Relaxed surfaces of HgNi4O5 (R-3m)

Miller indices refer to the conventional cell with roughly a = 3.0 Å, c = 39.6 Å. A slab's termination, or an adsorbate's site, needn't be the most stable one. Unless it was free, the lattice is the bulk crystal's, which may come from another functional.

A (01-18) slab (5 Hg, 20 Ni and 25 O atoms), relaxed in r2SCAN+U:
50
Lattice="3.0297 0 0 0 14.9277 0 0 0 25.2857" pbc="T T F"
O 0 3.238 7.166
Ni 1.515 1.983 7.573
Hg 0 5.151 7.744
O 0 0.502 7.795
Ni 1.515 14.032 8.026
O 0 12.593 8.197
Ni 1.515 11.197 8.373
O 0 9.764 8.484
O 0 7.011 8.566
Ni 1.515 8.355 8.579
O 1.515 2.052 9.569
Ni 0 0.742 9.862
O 1.515 14.214 10.086
Hg 1.515 3.917 10.243
Ni 0 12.794 10.264
O 1.515 11.349 10.434
Ni 0 9.917 10.55
O 1.515 8.455 10.646
Ni 0 7.02 10.751
O 1.515 5.737 11.03
O 0 0.791 11.903
Ni 1.515 14.416 12.201
O 0 12.966 12.381
Ni 1.515 11.543 12.521
Hg 0 2.63 12.643
O 0 10.094 12.643
Ni 1.515 8.645 12.766
O 0 7.223 12.905
Ni 1.515 5.772 13.085
O 0 4.469 13.383
O 1.515 14.452 14.256
Ni 0 13.169 14.536
O 1.515 11.733 14.64
Ni 0 10.272 14.737
O 1.515 8.839 14.853
Hg 1.515 1.344 15.042
Ni 0 7.394 15.022
O 1.515 5.975 15.2
Ni 0 4.519 15.423
O 1.515 3.209 15.716
Ni 1.515 11.833 16.708
O 0 13.177 16.719
O 0 10.424 16.803
Ni 1.515 8.99 16.913
O 0 7.595 17.089
Ni 1.515 6.155 17.26
Hg 0 0.109 17.541
O 0 4.759 17.491
Ni 1.515 3.277 17.712
O 0 2.022 18.118
